Relaxed surfaces of Zn10Sc4Sr3 (P-6m2)

Miller indices refer to the conventional cell with roughly a = 4.3 Å, c = 23.6 Å. A slab's termination, or an adsorbate's site, needn't be the most stable one. Unless it was free, the lattice is the bulk crystal's, which may come from another functional.

A (20-23) slab (24 Sc, 18 Sr and 60 Zn atoms), relaxed in PBEsol with the first 38 atoms held:
102
Lattice="4.3233 0 0 2.1616 48.7753 0 0 0 26.2118" pbc="T T F"
Sc 4.323 27.684 11.097
Zn 2.162 22.807 11.225
Zn 2.162 1.63 11.343
Sr 2.162 34.929 11.528
Sc 2.162 45.534 11.473
Sr 2.162 14.185 11.749
Zn 4.323 19.452 11.714
Zn 4.323 40.864 11.65
Zn 2.162 25.861 11.948
Sr 4.323 31.142 11.915
Zn 2.162 4.46 12.013
Sc 2.162 48.568 12.191
Zn 4.323 43.709 12.324
Zn 4.323 22.52 12.439
Sc 2.162 17.642 12.568
Zn 2.162 28.707 12.621
Sc 4.323 2.866 12.918
Zn 2.162 40.579 12.866
Zn 4.323 46.763 13.047
Zn 4.323 25.587 13.165
Sc 2.162 20.715 13.295
Sr 2.162 10.11 13.35
Zn 4.323 16.045 13.472
Zn 2.162 43.409 13.535
Sr 4.323 38.141 13.571
Sr 4.323 6.323 13.736
Zn 2.162 1.043 13.769
Zn 4.323 28.417 13.835
Sc 2.162 23.749 14.013
Zn 4.323 18.89 14.146
Zn 2.162 46.476 14.261
Zn 2.162 3.888 14.443
Sc 4.323 41.599 14.389
Zn 2.162 15.76 14.687
Sc 2.162 26.822 14.74
Zn 4.323 21.945 14.868
Zn 4.323 0.768 14.987
Sc 4.323 44.672 15.117
Zn 4.323 2.62 7.747
Sc 4.323 46.246 7.987
Zn 2.162 42.457 8.078
Zn 4.323 5.114 8.217
Zn 2.162 20.814 8.166
Sr 4.323 35.642 8.156
Sr 4.323 15.124 8.283
Sr 2.162 31.86 8.334
Zn 4.323 26.934 8.522
Sc 2.162 0.621 8.679
Zn 2.162 23.509 8.774
Zn 2.162 44.82 8.774
Sc 4.323 18.693 8.954
Zn 4.323 29.577 8.977
Zn 4.323 41.673 9.179
Zn 2.162 47.586 9.223
Sc 2.162 3.646 9.286
Zn 2.162 26.222 9.466
Zn 2.162 17.037 9.703
Sc 4.323 21.618 9.717
Sr 4.323 10.996 9.848
Sr 2.162 39.13 9.804
Zn 4.323 44.253 9.926
Sr 2.162 7.128 10.022
Zn 2.162 29.053 10.012
Zn 4.323 1.845 10.141
Sc 4.323 24.631 10.389
Zn 2.162 19.767 10.527
Zn 4.323 47.334 10.593
Zn 4.323 4.733 10.779
Sc 2.162 42.492 10.823
Zn 4.323 16.686 11.009
Sr 4.323 34.159 15.038
Zn 2.162 18.671 15.375
Zn 2.162 40.061 15.359
Zn 4.323 24.999 15.615
Sr 2.162 30.237 15.595
Zn 4.323 3.539 15.682
Sr 4.323 13.45 15.681
Sc 4.323 47.638 15.886
Sc 4.323 16.875 16.046
Zn 2.162 43.004 15.966
Zn 2.162 21.692 16.062
Zn 4.323 27.88 16.296
Sc 2.162 1.9 16.472
Zn 4.323 39.842 16.747
Sr 4.323 9.16 16.799
Zn 2.162 46.054 16.769
Zn 2.162 24.66 16.945
Sc 4.323 19.82 16.954
Zn 4.323 42.56 17.132
Sr 2.162 37.472 17.154
Sr 2.162 5.229 17.422
Zn 2.162 15.751 17.433
Sc 4.323 22.846 17.536
Zn 2.162 27.457 17.478
Zn 2.162 48.757 17.451
Zn 4.323 45.137 17.728
Zn 2.162 18.248 17.921
Sc 2.162 41.038 17.951
Zn 4.323 2.481 18.117
Sc 4.323 25.946 18.237
Zn 2.162 20.779 18.416
Zn 4.323 17.06 18.595
